Relaxed point defects in TmNbO4 (C2/c)

Each is one defect in a periodic cell, named by the atoms that it adds and removes. Nearby atoms may have rearranged, and its site needn't be the most stable one. Unless it was free, the lattice is the bulk crystal's, which may come from another functional.

O in place of one Nb atom (Nb9O41Tm10, charge +1), loosely relaxed in r2SCAN:
60
Lattice="7.1293 5.411 3.7506 7.1293 -5.411 3.7506 3.2799 5.411 -7.4935" pbc="T T T"
O 4.007 5.003 -6.462
O 5.64 3.051 -5.013
O 6.075 5.703 -4.875
Tm 7.752 4.052 -4.768
Nb 4.227 4.258 -4.68
O 2.789 3.1 -4.341
O 10.672 7.675 -3.078
O 7.514 2.394 -2.988
Tm 9.598 1.358 -2.855
O 9.568 6.912 -2.882
O 7.502 5.024 -2.818
O 11.47 5.042 -2.79
Nb 6.038 1.204 -2.746
Tm 2.558 1.562 -2.673
O 8.481 7.673 -2.732
O 4.588 2.348 -2.431
O 11.611 2.279 -2.427
O 9.396 3.023 -1.319
Nb 7.823 4.031 -1.272
O 6.326 0.328 -1.078
Tm 7.917 -1.329 -0.87
Tm 4.3 4.06 -0.881
Nb 14.876 4.209 -0.946
O 9.531 0.339 -0.799
O 2.373 0.357 -0.824
Tm 11.373 3.963 -0.842
O 5.975 5.729 -0.801
O 12.987 5.735 -0.697
O 6.34 3.11 -0.579
O 9.203 5.515 -0.581
O 13.448 3.063 -0.506
O 8.304 5.034 0.529
O 4.52 -0.332 0.701
O 4.098 2.338 0.666
O 11.526 -0.307 0.825
O 11.121 2.347 0.752
O 15.16 5.069 0.752
Nb 2.644 1.178 0.898
Tm 13.157 1.311 0.914
Tm 6.165 1.407 0.935
Nb 9.64 1.166 0.973
O 7.864 -0.315 1.087
O 8.209 2.34 1.242
O 11.312 5.084 1.163
O 5.957 3.15 2.401
O 13.044 3.052 2.484
O 9.374 -2.233 2.567
O 9.82 0.384 2.734
Tm 7.968 4.048 2.741
O 6.182 0.26 2.828
Nb 11.477 4.097 2.801
Nb 7.873 -1.074 2.956
O 6.492 -2.342 3.128
O 9.916 3.099 3.212
O 14.783 2.322 4.326
Nb 13.263 1.275 4.6
Tm 9.725 1.334 4.762
O 11.349 -0.285 4.865
O 11.777 2.366 4.942
O 13.604 0.343 6.245

O in place of one Nb atom (Nb9O41Tm10, charge +3), loosely relaxed in r2SCAN:
60
Lattice="7.1293 5.411 3.7506 7.1293 -5.411 3.7506 3.2799 5.411 -7.4935" pbc="T T T"
O 3.96 5.066 -6.39
O 5.655 3.062 -5.071
O 6.07 5.737 -4.909
Tm 7.726 3.993 -4.842
Nb 4.242 4.247 -4.661
O 2.759 3.112 -4.368
O 7.503 2.422 -2.959
O 10.683 7.714 -3.004
O 7.646 5.064 -2.92
Tm 9.551 1.337 -2.783
O 9.605 6.979 -2.83
Nb 6.047 1.201 -2.737
Tm 2.592 1.531 -2.7
O 11.469 5.074 -2.692
O 8.542 7.702 -2.661
O 11.608 2.428 -2.633
O 4.608 2.386 -2.518
O 9.425 3.024 -1.276
Nb 7.85 4.051 -1.341
O 6.32 0.341 -1.049
Tm 4.341 4.093 -0.941
Nb 14.876 4.278 -0.94
O 6.044 5.733 -0.854
Tm 7.861 -1.331 -0.841
O 2.328 0.347 -0.827
Tm 11.409 3.989 -0.786
O 13.065 5.745 -0.703
O 9.365 0.334 -0.596
O 6.345 3.137 -0.628
O 9.137 5.518 -0.565
O 13.476 3.071 -0.542
O 8.26 5.01 0.535
O 4.07 2.36 0.599
O 4.465 -0.313 0.679
O 11.569 -0.271 0.797
Tm 6.086 1.526 0.835
O 11.175 2.384 0.772
O 15.143 5.061 0.813
Nb 2.641 1.18 0.866
Tm 13.207 1.311 0.886
Nb 9.674 1.274 1.054
O 11.324 5.118 1.169
O 8.138 2.307 1.284
O 7.432 -0.426 1.405
O 9.455 -2.26 2.494
O 6.539 0.065 2.492
O 5.912 3.103 2.48
O 13.063 3.073 2.452
O 9.761 0.316 2.715
Tm 7.948 4.069 2.741
Nb 11.484 4.088 2.794
O 9.909 3.059 3.135
O 6.402 -2.419 3.189
Nb 7.956 -1.368 3.235
O 14.788 2.314 4.359
Nb 13.287 1.23 4.587
Tm 9.765 1.315 4.729
O 11.384 -0.281 4.82
O 11.806 2.368 4.853
O 13.54 0.307 6.27

O in place of one Nb atom (Nb9O41Tm10, charge -1, atomic moments summing to 1.7 μB), loosely relaxed in r2SCAN:
60
Lattice="7.1293 5.411 3.7506 7.1293 -5.411 3.7506 3.2799 5.411 -7.4935" pbc="T T T"
O 4.016 5.059 -6.427
O 5.655 3.063 -5.072
O 6.143 5.716 -4.896
Tm 7.756 3.994 -4.735
Nb 4.222 4.222 -4.689
O 2.775 3.123 -4.261
O 7.511 2.281 -3.211
O 4.483 5.087 -2.974
O 10.681 7.769 -2.986
O 11.583 5.013 -2.901
Nb 6.071 1.175 -2.767
Tm 9.546 1.372 -2.795
O 7.587 5.031 -2.762
O 9.553 7.023 -2.81
O 8.428 7.77 -2.603
O 4.591 2.29 -2.481
O 11.604 2.296 -2.449
O 9.308 3.002 -1.259
O 6.351 0.363 -1.048
Tm 4.403 4.021 -0.955
Nb 8 4.35 -1.027
Tm 7.907 -1.351 -0.863
Tm 11.314 4.036 -0.9
Nb 14.877 4.249 -0.926
O 2.37 0.347 -0.82
O 9.523 0.327 -0.763
O 9.665 5.52 -0.839
O 12.989 5.717 -0.746
O 13.458 3.067 -0.567
O 6.465 3.171 -0.646
O 4.121 2.308 0.58
O 4.53 -0.359 0.698
O 11.154 2.339 0.711
O 15.074 5.043 0.838
O 7.856 5.107 0.845
Nb 2.645 1.185 0.884
Tm 13.231 1.334 0.882
Tm 6.185 1.493 0.859
Tm 9.654 6.772 0.928
Nb 9.668 1.201 0.971
O 7.832 -0.311 1.114
O 11.346 5.042 1.192
O 8.217 2.336 1.292
O 5.913 3.137 2.405
O 13.067 3.082 2.429
O 9.447 -2.289 2.506
O 6.201 0.18 2.708
O 9.913 0.362 2.676
Tm 7.903 4.075 2.764
Nb 11.49 4.064 2.824
Nb 7.969 -1.181 2.909
O 13.078 0.39 2.914
O 6.525 -2.365 3.15
O 9.904 3.081 3.194
O 14.753 2.329 4.368
Nb 13.312 1.163 4.662
Tm 9.76 1.327 4.721
O 11.384 -0.323 4.821
O 11.821 2.334 4.911
O 13.384 0.355 6.447

O in place of one Nb atom (Nb9O41Tm10, charge -3), loosely relaxed in r2SCAN:
60
Lattice="7.1293 5.411 3.7506 7.1293 -5.411 3.7506 3.2799 5.411 -7.4935" pbc="T T T"
O 4.087 5.119 -6.454
O 5.723 3.106 -5.037
O 6.183 5.769 -4.896
Nb 4.2 4.166 -4.759
Tm 7.829 4.047 -4.712
O 2.757 3.103 -4.231
O 7.512 2.309 -3.19
O 4.466 5.032 -3.014
O 11.591 5.032 -2.901
O 10.804 7.995 -2.915
Nb 6.079 1.191 -2.754
Tm 9.559 1.372 -2.807
O 9.562 7.194 -2.833
O 7.529 5.032 -2.717
O 8.34 8.011 -2.711
O 4.569 2.268 -2.45
O 11.606 2.309 -2.426
O 9.301 2.986 -1.285
O 6.34 0.345 -1.033
Nb 7.985 4.321 -1.013
Tm 7.92 -1.381 -0.912
Tm 4.356 3.998 -0.937
Tm 11.291 4.046 -0.905
Nb 14.923 4.167 -0.857
O 2.372 0.346 -0.842
O 9.58 0.305 -0.85
O 9.629 5.468 -0.774
O 12.946 5.766 -0.726
O 6.455 3.145 -0.63
O 13.403 3.103 -0.584
O 4.139 2.269 0.572
O 4.504 -0.375 0.691
O 11.155 2.298 0.664
O 15.031 5.12 0.838
Nb 9.683 1.112 0.946
Nb 2.631 1.193 0.879
Tm 13.228 1.346 0.876
Tm 6.215 1.381 0.934
O 7.788 5.074 0.854
Tm 9.625 6.793 0.943
O 8.046 -0.332 1.019
O 11.345 5.036 1.182
O 8.263 2.295 1.29
O 5.956 3.11 2.348
O 13.045 3.079 2.418
O 9.384 -2.261 2.502
O 6.212 0.058 2.652
O 9.978 0.392 2.702
Tm 7.924 4.031 2.789
Nb 11.489 4.08 2.813
Nb 7.852 -1.087 2.889
O 12.992 0.39 2.921
O 6.539 -2.421 3.168
O 9.933 3.081 3.2
O 14.705 2.291 4.336
Nb 13.282 1.107 4.68
Tm 9.739 1.348 4.748
O 11.38 -0.376 4.886
O 11.818 2.302 4.96
O 13.393 0.309 6.478

O in place of one Nb atom (Nb9O41Tm10, charge -5), loosely relaxed in r2SCAN:
60
Lattice="7.1293 5.411 3.7506 7.1293 -5.411 3.7506 3.2799 5.411 -7.4935" pbc="T T T"
O 4.139 5.3 -6.447
O 5.71 3.115 -4.983
O 6.142 5.796 -4.873
Nb 4.168 4.185 -4.827
Tm 7.805 4.05 -4.692
O 2.712 3.105 -4.204
O 7.491 2.327 -3.175
O 11.708 4.876 -2.914
O 10.987 7.136 -2.939
Nb 6.053 1.206 -2.766
Tm 9.533 1.386 -2.816
O 7.864 8.075 -2.818
O 10.737 8.549 -2.818
O 7.456 5.04 -2.743
O 11.518 2.35 -2.482
O 4.546 2.263 -2.426
O 9.26 3.033 -1.32
Tm 7.866 -1.475 -0.985
O 6.235 0.308 -1.044
Nb 7.941 4.366 -1.035
O 9.529 0.285 -0.88
O 13.288 3.083 -0.865
Tm 4.351 3.991 -0.904
Tm 11.238 4.063 -0.939
O 9.56 5.533 -0.863
O 2.45 0.359 -0.815
O 12.918 5.751 -0.692
O 6.468 3.117 -0.623
Nb 14.957 3.96 -0.649
O 4.171 2.228 0.525
O 11.121 2.275 0.575
O 4.522 -0.372 0.782
O 11.5 -0.406 0.756
Nb 9.712 1.038 0.926
Nb 2.591 1.273 0.933
Tm 13.218 1.427 0.871
O 7.812 5.059 0.859
O 15.019 5.188 0.872
Tm 9.587 6.805 0.925
O 8.003 -0.352 0.999
Tm 6.244 1.349 0.951
O 11.252 5.039 1.122
O 8.314 2.263 1.287
O 6.009 3.031 2.374
O 9.357 -2.295 2.485
O 12.888 3.086 2.486
O 6.209 0.072 2.72
O 9.973 0.361 2.71
Tm 7.989 4.007 2.793
Nb 11.438 4.207 2.839
Nb 7.842 -1.096 2.884
O 13.006 0.36 2.916
O 6.509 -2.42 3.147
O 9.983 3.089 3.23
O 14.635 2.232 4.312
Nb 13.221 1.005 4.739
Tm 9.8 1.271 4.773
O 11.48 -0.447 4.932
O 11.83 2.254 5.064
O 13.437 0.234 6.53

O in place of one Nb atom (Nb9O41Tm10, charge +4, atomic moments summing to 2.6 μB), loosely relaxed in r2SCAN:
60
Lattice="7.1293 5.411 3.7506 7.1293 -5.411 3.7506 3.2799 5.411 -7.4935" pbc="T T T"
O 3.939 5.102 -6.356
O 5.625 3.07 -5.05
O 6.056 5.741 -4.909
Tm 7.621 3.962 -4.849
Nb 4.221 4.267 -4.621
O 2.786 3.129 -4.281
O 7.501 2.436 -2.955
O 7.661 5.071 -2.967
O 10.673 7.749 -3.008
Tm 9.551 1.36 -2.807
O 9.554 7.012 -2.802
Nb 6.037 1.158 -2.726
Tm 2.629 1.571 -2.654
O 11.603 2.439 -2.662
O 11.438 5.075 -2.645
O 8.433 7.747 -2.612
O 4.632 2.369 -2.485
Nb 7.804 3.963 -1.461
O 9.448 3.061 -1.293
O 6.355 0.293 -1.054
Tm 7.933 -1.41 -0.998
Nb 14.882 4.273 -0.991
Tm 4.345 4.121 -0.936
O 2.319 0.305 -0.819
Tm 11.484 3.963 -0.766
O 6.172 5.692 -0.811
O 6.321 3.11 -0.674
O 13.047 5.743 -0.701
O 9.341 0.337 -0.574
O 13.479 3.07 -0.565
O 9.114 5.514 -0.555
O 8.402 4.918 0.438
O 4.055 2.362 0.601
O 4.478 -0.302 0.699
O 15.162 5.102 0.748
O 11.589 -0.242 0.837
Tm 6.062 1.564 0.786
O 11.209 2.395 0.79
Nb 2.652 1.154 0.856
Tm 13.273 1.329 0.893
Nb 9.695 1.299 1.048
O 8.137 2.319 1.248
O 11.333 5.113 1.178
O 7.392 -0.444 1.462
O 5.902 3.131 2.402
O 9.494 -2.281 2.539
O 6.669 0.11 2.473
O 13.052 3.034 2.508
O 9.648 0.29 2.693
Nb 11.478 4.065 2.812
Tm 7.888 4.006 2.873
O 9.899 3.041 3.118
O 6.376 -2.355 3.169
Nb 8.012 -1.443 3.341
O 14.807 2.317 4.385
Nb 13.251 1.296 4.583
Tm 9.676 1.333 4.738
O 11.356 -0.244 4.792
O 11.741 2.394 4.838
O 13.595 0.336 6.211

O in place of one Nb atom (Nb9O41Tm10, charge +2, atomic moments summing to 0.9 μB), loosely relaxed in r2SCAN:
60
Lattice="7.1293 5.411 3.7506 7.1293 -5.411 3.7506 3.2799 5.411 -7.4935" pbc="T T T"
O 3.969 5.093 -6.374
O 5.681 3.08 -5.048
O 6.096 5.754 -4.917
Tm 7.734 3.995 -4.844
Nb 4.24 4.234 -4.654
O 2.781 3.13 -4.282
O 7.512 2.427 -2.958
O 10.694 7.782 -2.995
O 7.647 5.063 -2.922
Tm 9.552 1.344 -2.795
O 9.563 7.026 -2.798
Nb 6.063 1.2 -2.733
Tm 2.589 1.526 -2.69
O 11.457 5.075 -2.695
O 11.602 2.431 -2.642
O 8.438 7.772 -2.615
O 4.613 2.359 -2.483
O 9.427 3.024 -1.285
Nb 7.853 4.051 -1.343
O 6.338 0.322 -1.056
Nb 14.879 4.254 -0.953
Tm 7.895 -1.387 -0.898
Tm 4.344 4.091 -0.94
O 6.038 5.73 -0.854
O 2.321 0.327 -0.82
Tm 11.402 3.991 -0.786
O 13.028 5.759 -0.698
O 9.363 0.325 -0.613
O 6.354 3.136 -0.636
O 13.444 3.084 -0.569
O 9.139 5.514 -0.561
O 8.254 4.986 0.536
O 4.074 2.341 0.58
O 4.479 -0.319 0.677
O 11.588 -0.273 0.796
Tm 6.099 1.52 0.823
O 11.178 2.372 0.764
O 15.134 5.089 0.787
Nb 2.629 1.187 0.863
Tm 13.25 1.331 0.882
Nb 9.683 1.254 1.042
O 11.319 5.107 1.178
O 8.156 2.294 1.275
O 7.469 -0.445 1.373
O 5.902 3.12 2.411
O 9.453 -2.258 2.501
O 6.578 0.076 2.472
O 13.056 3.063 2.456
O 9.769 0.32 2.718
Tm 7.922 4.016 2.787
Nb 11.481 4.073 2.799
O 9.908 3.055 3.147
O 6.405 -2.41 3.183
Nb 7.957 -1.356 3.224
O 14.781 2.294 4.365
Nb 13.278 1.222 4.592
Tm 9.715 1.336 4.74
O 11.362 -0.284 4.824
O 11.795 2.357 4.862
O 13.552 0.306 6.274

O in place of one Nb atom (Nb9O41Tm10, charge -2, atomic moments summing to 0.9 μB), loosely relaxed in r2SCAN:
60
Lattice="7.1293 5.411 3.7506 7.1293 -5.411 3.7506 3.2799 5.411 -7.4935" pbc="T T T"
O 4.044 5.048 -6.46
O 5.662 3.075 -5.07
O 6.136 5.73 -4.892
Tm 7.823 4.041 -4.719
Nb 4.239 4.242 -4.699
O 2.802 3.119 -4.285
O 7.511 2.283 -3.206
O 10.696 7.775 -3.003
O 11.592 5.02 -2.897
Tm 9.561 1.373 -2.81
O 9.563 7.013 -2.81
Nb 6.077 1.183 -2.746
O 7.529 5.018 -2.723
O 8.431 7.772 -2.615
O 4.586 2.288 -2.464
O 11.61 2.284 -2.412
O 9.298 2.995 -1.272
O 6.362 0.359 -1.03
Nb 7.979 4.327 -1.014
Tm 7.943 -1.342 -0.877
Tm 4.356 4.005 -0.939
Tm 11.298 4.041 -0.901
Nb 14.884 4.242 -0.921
O 9.605 0.337 -0.822
O 2.348 0.363 -0.847
O 9.645 5.497 -0.801
O 12.986 5.73 -0.727
O 6.45 3.168 -0.623
O 13.461 3.075 -0.549
O 4.125 2.289 0.589
O 4.483 -0.361 0.675
O 11.15 2.342 0.703
O 11.602 -0.33 0.787
O 15.078 5.047 0.84
O 7.815 5.117 0.849
Nb 2.634 1.184 0.869
Tm 13.205 1.333 0.889
Tm 6.199 1.394 0.938
Tm 9.642 6.804 0.936
O 8.027 -0.293 1.024
Nb 9.662 1.17 0.961
O 11.357 5.049 1.198
O 8.225 2.335 1.289
O 5.912 3.119 2.408
O 13.078 3.089 2.424
O 9.392 -2.241 2.496
O 6.195 0.086 2.674
O 9.948 0.406 2.694
Tm 7.901 4.069 2.751
Nb 11.488 4.053 2.812
Nb 7.862 -1.082 2.887
O 13.023 0.406 2.931
O 6.545 -2.416 3.147
O 9.897 3.09 3.199
O 14.745 2.334 4.337
Nb 13.309 1.169 4.664
Tm 9.767 1.334 4.735
O 11.368 -0.33 4.837
O 11.822 2.342 4.923
O 13.367 0.336 6.447

O in place of one Nb atom (Nb9O41Tm10, charge -4, atomic moments summing to 0.9 μB), loosely relaxed in r2SCAN:
60
Lattice="7.1293 5.411 3.7506 7.1293 -5.411 3.7506 3.2799 5.411 -7.4935" pbc="T T T"
O 4.152 5.129 -6.413
O 5.636 3.056 -5.051
O 6.138 5.758 -4.841
Tm 7.807 4.051 -4.682
Nb 4.181 4.186 -4.688
O 2.699 3.126 -4.184
O 7.479 2.322 -3.191
O 4.423 5.021 -2.957
O 11.653 4.936 -2.901
Nb 6.048 1.204 -2.757
Tm 9.533 1.37 -2.807
O 7.894 8.075 -2.795
O 10.459 8.361 -2.816
O 7.468 5.041 -2.729
O 4.55 2.288 -2.451
O 11.533 2.283 -2.484
O 9.271 3.039 -1.331
Tm 7.845 -1.449 -0.959
O 6.224 0.315 -1.031
Nb 7.952 4.365 -1.032
Tm 4.36 3.983 -0.87
Tm 11.244 4.054 -0.94
O 9.576 5.567 -0.884
O 2.426 0.339 -0.812
O 9.569 0.293 -0.85
O 13.291 3.078 -0.837
O 12.912 5.749 -0.694
O 6.463 3.134 -0.629
Nb 14.943 3.97 -0.647
O 4.148 2.215 0.537
O 11.132 2.284 0.591
O 4.493 -0.373 0.79
Nb 9.7 1.087 0.948
Nb 2.607 1.207 0.94
Tm 13.243 1.439 0.894
O 7.845 5.071 0.871
O 15.011 5.189 0.887
Tm 9.59 6.796 0.939
O 7.995 -0.329 1.019
Tm 6.231 1.344 0.96
O 11.261 5.056 1.122
O 8.299 2.301 1.227
O 5.979 3.045 2.34
O 9.369 -2.273 2.493
O 12.904 3.094 2.499
O 6.202 0.077 2.743
O 9.979 0.377 2.717
Tm 7.964 3.997 2.762
Nb 11.442 4.206 2.832
Nb 7.844 -1.109 2.888
O 13.022 0.372 2.948
O 6.515 -2.431 3.149
O 9.995 3.083 3.195
O 7.855 1.973 4.046
O 14.649 2.254 4.343
Nb 13.253 1.027 4.755
Tm 9.887 1.235 4.79
O 11.466 -0.434 4.948
O 11.837 2.257 5.066
O 13.449 0.224 6.543

O in place of one Nb atom (Nb9O41Tm10, charge -6, atomic moments summing to 0.9 μB), loosely relaxed in r2SCAN:
60
Lattice="7.1293 5.411 3.7506 7.1293 -5.411 3.7506 3.2799 5.411 -7.4935" pbc="T T T"
O 4.401 5.296 -6.365
Nb 4.034 3.946 -4.982
O 5.793 3.221 -4.851
O 6.454 5.965 -4.872
Tm 7.828 4.072 -4.661
O 2.62 2.954 -4.181
O 7.543 2.289 -3.173
O 4.354 4.929 -3.14
O 11.65 5.023 -2.948
O 7.72 7.886 -2.867
Nb 6.033 1.235 -2.83
Tm 9.543 1.33 -2.802
O 11.245 7.953 -2.787
O 9.621 9.348 -2.799
O 7.458 4.973 -2.695
O 11.483 2.376 -2.501
O 4.511 2.243 -2.384
O 9.274 3.008 -1.311
O 6.217 0.294 -1.1
O 13.308 3.174 -0.989
Tm 11.258 4.088 -0.975
Nb 7.961 4.33 -0.986
O 9.47 0.21 -0.929
Tm 4.376 3.944 -0.908
O 9.56 5.535 -0.871
O 5.885 5.692 -0.814
O 12.69 5.931 -0.766
O 2.571 0.365 -0.749
O 6.507 3.062 -0.625
Nb 15.065 3.806 -0.601
O 4.262 2.209 0.485
O 11.118 2.208 0.488
O 4.696 -0.449 0.799
O 14.791 5.183 0.753
Nb 9.738 0.955 0.883
Tm 6.287 1.286 0.907
Tm 13.112 1.279 0.899
O 7.862 4.988 0.932
O 8.014 -0.446 0.98
Nb 2.644 1.357 1.001
Tm 9.568 6.718 0.987
O 11.246 5.002 1.092
O 8.372 2.17 1.317
O 6.119 2.964 2.311
O 12.868 3.032 2.449
O 9.374 -2.318 2.541
O 10.065 0.345 2.696
Tm 14.998 3.859 2.658
O 6.287 0.122 2.77
Nb 11.483 4.231 2.835
Nb 7.84 -1.119 2.882
Tm 7.976 3.974 2.982
O 6.503 -2.421 3.154
O 10.047 3.085 3.202
O 14.601 2.171 4.321
Tm 9.806 1.338 4.747
Nb 13.207 0.949 4.774
O 11.517 -0.467 4.989
O 11.827 2.206 5.092
O 13.512 0.247 6.564

Tm in place of one O atom (Nb10O39Tm11, charge +1, atomic moments summing to 1.9 μB), loosely relaxed in r2SCAN:
60
Lattice="7.1293 5.411 3.7506 7.1293 -5.411 3.7506 3.2799 5.411 -7.4935" pbc="T T T"
O 4.033 5.09 -6.342
O 5.719 2.991 -4.854
O 6.116 5.657 -4.779
Tm 7.783 3.934 -4.643
Nb 4.251 4.194 -4.63
O 2.69 3.234 -4.366
Tm 9.811 1.541 -3.095
O 7.629 2.262 -3.09
O 11.071 7.741 -3.07
Nb 5.877 1.283 -2.89
O 11.359 5.093 -2.939
O 7.729 5.106 -2.755
Nb 9.609 6.566 -2.815
O 11.732 2.326 -2.46
O 4.445 2.443 -2.499
O 8.115 7.683 -2.46
O 9.407 3.121 -1.346
O 6.083 0.294 -1.063
O 9.746 5.789 -1.054
Tm 11.42 4.021 -0.97
Nb 7.884 4.367 -0.962
Tm 7.973 1.48 -0.921
Tm 4.332 3.973 -0.879
O 5.957 5.674 -0.856
O 2.437 0.239 -0.795
O 13.145 5.665 -0.805
Nb 14.932 4.34 -0.739
O 6.41 3.019 -0.624
O 13.536 3.128 -0.532
O 11.308 2.357 0.51
O 4.046 2.262 0.573
O 4.455 -0.408 0.816
O 11.343 -0.236 0.81
O 8.029 5.07 0.84
O 7.903 -0.271 0.883
Tm 13.25 1.363 0.899
Nb 2.657 1.057 0.961
O 11.286 5.138 1.035
Tm 9.606 6.803 0.961
Tm 5.951 1.427 1.116
O 15.289 5.163 1.073
O 8.143 2.248 1.184
Nb 9.938 1.348 1.257
O 9.37 -2.332 2.447
O 12.847 3.019 2.501
O 5.902 3.073 2.589
Nb 8.051 -1.04 2.693
Tm 14.836 3.786 2.827
Tm 7.961 3.937 2.767
Nb 11.464 4.273 2.761
O 9.849 0.211 2.88
O 6.146 0.306 2.924
O 10.026 2.949 2.879
O 6.601 -2.269 2.998
O 14.703 2.22 4.33
Nb 13.235 1.078 4.652
Tm 9.792 1.335 4.764
O 11.534 -0.404 4.9
O 11.807 2.249 5.01
O 13.514 0.285 6.419

Tm in place of one O atom (Nb10O39Tm11, charge +3), loosely relaxed in r2SCAN:
60
Lattice="7.1293 5.411 3.7506 7.1293 -5.411 3.7506 3.2799 5.411 -7.4935" pbc="T T T"
O 3.98 5.121 -6.252
O 5.745 2.965 -4.807
O 6.153 5.66 -4.801
Tm 7.795 3.959 -4.681
Nb 4.261 4.153 -4.616
O 2.699 3.179 -4.368
Tm 9.814 1.55 -3.173
O 7.65 2.208 -3.122
O 11.083 7.759 -3.044
Nb 5.918 1.324 -2.869
O 11.351 5.092 -2.93
Nb 9.624 6.582 -2.832
O 7.717 5.105 -2.746
O 11.696 2.344 -2.453
O 4.478 2.462 -2.518
O 8.096 7.656 -2.491
O 9.291 3.102 -1.298
O 6.1 0.33 -1.084
O 9.694 5.756 -1.061
Nb 7.883 4.405 -0.973
Tm 8.054 1.355 -0.916
Tm 4.32 3.992 -0.881
Tm 11.405 4.034 -0.949
O 5.983 5.64 -0.863
O 2.4 0.245 -0.752
O 6.541 2.995 -0.727
Nb 14.939 4.307 -0.733
O 13.091 5.691 -0.737
O 13.503 3.144 -0.538
O 11.234 2.342 0.481
O 4.07 2.282 0.569
O 4.49 -0.397 0.795
O 8.047 -0.247 0.837
O 11.312 -0.221 0.771
O 8.032 5.076 0.812
Tm 13.2 1.365 0.864
Nb 2.652 1.106 0.974
Tm 9.607 6.804 0.979
Tm 5.954 1.424 1.111
O 15.33 5.132 1.082
O 11.275 5.168 1.061
O 8.092 2.258 1.212
Nb 9.868 1.394 1.325
O 9.383 -2.328 2.458
O 12.829 3.022 2.478
O 5.901 3.064 2.609
Nb 8.078 -1.025 2.692
Tm 14.85 3.717 2.81
Tm 7.953 3.948 2.791
Nb 11.459 4.272 2.765
O 9.872 0.216 2.912
O 6.173 0.312 2.912
O 10.009 2.948 2.866
O 6.609 -2.246 2.963
O 14.695 2.209 4.342
Nb 13.215 1.087 4.649
Tm 9.788 1.326 4.804
O 11.513 -0.403 4.93
O 11.796 2.26 4.993
O 13.524 0.277 6.396

Tm in place of one O atom (Nb10O39Tm11, charge +5), loosely relaxed in r2SCAN:
60
Lattice="7.1293 5.411 3.7506 7.1293 -5.411 3.7506 3.2799 5.411 -7.4935" pbc="T T T"
O 3.948 5.104 -6.204
O 5.752 2.924 -4.755
O 6.16 5.631 -4.823
Tm 7.786 3.973 -4.711
Nb 4.255 4.128 -4.583
O 2.706 3.132 -4.385
Tm 9.778 1.5 -3.18
O 11.105 7.73 -3.055
Nb 5.829 1.324 -2.972
O 7.562 2.145 -3.034
O 11.381 5.044 -2.981
Nb 9.62 6.588 -2.862
O 7.72 5.101 -2.774
O 11.646 2.313 -2.461
O 4.446 2.487 -2.543
O 8.093 7.65 -2.514
O 9.259 3.069 -1.319
O 6.123 0.419 -1.166
O 9.695 5.736 -1.097
Tm 11.374 4.004 -0.977
Nb 7.89 4.449 -0.986
Tm 7.993 1.401 -0.886
Tm 4.353 3.985 -0.859
O 6.001 5.654 -0.871
O 13.014 5.653 -0.776
O 2.406 0.213 -0.73
Nb 14.934 4.268 -0.736
O 6.551 3.023 -0.645
O 13.472 3.125 -0.553
O 11.144 2.328 0.498
O 4.037 2.299 0.592
O 4.56 -0.373 0.767
O 8.27 -0.152 0.789
O 11.275 -0.188 0.762
Tm 13.2 1.359 0.84
O 8.046 5.095 0.804
Nb 2.624 1.107 0.978
O 15.352 5.1 1.044
Tm 9.573 6.814 0.978
Tm 5.908 1.479 1.12
O 11.266 5.189 1.054
O 8.172 2.289 1.218
Nb 9.865 1.424 1.49
O 12.839 3.065 2.436
O 9.381 -2.31 2.488
O 5.922 3.04 2.637
Nb 8.038 -1.068 2.707
Tm 14.894 3.72 2.777
Tm 7.952 3.972 2.827
Nb 11.486 4.301 2.752
O 9.958 0.232 2.948
O 6.211 0.305 2.87
O 10.054 2.908 2.928
O 6.581 -2.258 2.964
O 14.68 2.264 4.362
Nb 13.229 1.091 4.654
Tm 9.811 1.33 4.836
O 11.532 -0.401 4.951
O 11.808 2.262 5.009
O 13.551 0.261 6.383

Tm in place of one O atom (Nb10O39Tm11, charge -1, atomic moments summing to 1.9 μB), loosely relaxed in r2SCAN:
60
Lattice="7.1293 5.411 3.7506 7.1293 -5.411 3.7506 3.2799 5.411 -7.4935" pbc="T T T"
O 4.078 5.094 -6.424
O 5.722 3.053 -4.886
O 6.117 5.7 -4.776
Tm 7.772 3.931 -4.643
Nb 4.194 4.251 -4.645
O 2.683 3.228 -4.323
Tm 9.833 1.529 -3.061
O 7.645 2.255 -3.127
O 11.031 7.746 -3.057
Nb 5.904 1.231 -2.885
O 11.355 5.117 -2.932
O 7.738 5.105 -2.754
Nb 9.591 6.545 -2.819
O 11.749 2.343 -2.459
O 4.463 2.364 -2.439
O 8.102 7.662 -2.441
O 9.4 3.121 -1.342
O 6.05 0.274 -1.029
Tm 7.925 1.469 -0.976
Tm 11.409 4.017 -0.967
O 9.739 5.785 -1.048
Tm 4.341 3.977 -0.879
Nb 7.886 4.375 -0.945
O 13.127 5.667 -0.853
O 2.47 0.28 -0.823
Nb 14.889 4.36 -0.754
O 6.001 5.693 -0.829
O 6.401 3.051 -0.611
O 13.508 3.128 -0.501
O 11.237 2.341 0.5
O 4.054 2.284 0.599
O 4.453 -0.373 0.844
O 7.898 -0.267 0.838
O 11.554 -0.349 0.901
Tm 13.2 1.355 0.923
O 8.035 5.08 0.861
Nb 2.669 1.059 0.955
Nb 9.922 1.093 0.955
O 11.254 5.097 1.014
Tm 9.625 6.807 0.961
Tm 5.98 1.455 1.114
O 15.195 5.168 1.059
O 8.179 2.229 1.214
O 9.381 -2.322 2.439
O 12.843 3.015 2.494
O 5.885 3.083 2.587
Nb 8.072 -1.007 2.683
O 9.817 0.227 2.804
Tm 14.834 3.787 2.819
Tm 7.982 3.905 2.76
Nb 11.457 4.28 2.774
O 6.161 0.304 2.911
O 6.625 -2.259 3.033
O 10.04 3.063 3.131
O 14.71 2.232 4.342
Nb 13.246 1.078 4.681
Tm 9.784 1.383 4.712
O 11.53 -0.374 4.864
O 11.831 2.256 5.043
O 13.496 0.274 6.438
